Relaxed crystal structures

BiGaTeO6 (P312), relaxed in HSE06:
{"group": "P312", "cell": {"a": 5.153, "c": 5.015}, "sites": [["Bi", "1a", 0, 0, 0], ["Ga", "1d", "1/3", "2/3", 0.5], ["Te", "1f", "2/3", "1/3", 0.5], ["O", "6l", 0.3739, 0.009, 0.287]]}

YAlTeO6 (P312), relaxed in HSE06:
{"group": "P312", "cell": {"a": 5.006, "c": 4.895}, "sites": [["Y", "1a", 0, 0, 0], ["Al", "1d", "1/3", "2/3", 0.5], ["Te", "1f", "2/3", "1/3", 0.5], ["O", "6l", 0.3651, -0.0006, 0.2852]]}

MgThTeO6 (P312), relaxed in r2SCAN:
{"group": "P312", "cell": {"a": 5.209, "c": 4.996}, "sites": [["Th", "1a", 0, 0, 0], ["Mg", "1d", "1/3", "2/3", 0.5], ["Te", "1f", "2/3", "1/3", 0.5], ["O", "6l", 0.3701, 0.0211, 0.2818]]}

SrHfTeO6 (P312), relaxed in HSE06:
{"group": "P312", "cell": {"a": 5.379, "c": 5.315}, "sites": [["Sr", "1a", 0, 0, 0], ["Hf", "1d", "1/3", "2/3", 0.5], ["Te", "1f", "2/3", "1/3", 0.5], ["O", "6l", 0.3887, 0.0226, 0.2964]]}

LuAlTeO6 (P312), relaxed in HSE06:
{"group": "P312", "cell": {"a": 4.994, "c": 4.807}, "sites": [["Lu", "1a", 0, 0, 0], ["Al", "1d", "1/3", "2/3", 0.5], ["Te", "1f", "2/3", "1/3", 0.5], ["O", "6l", 0.3625, -0.0007, 0.2821]]}

AlAcTeO6 (P312), relaxed in HSE06:
{"group": "P312", "cell": {"a": 5.09, "c": 5.403}, "sites": [["Ac", "1a", 0, 0, 0], ["Al", "1d", "1/3", "2/3", 0.5], ["Te", "1f", "2/3", "1/3", 0.5], ["O", "6l", 0.3814, -0.0001, 0.3014]]}
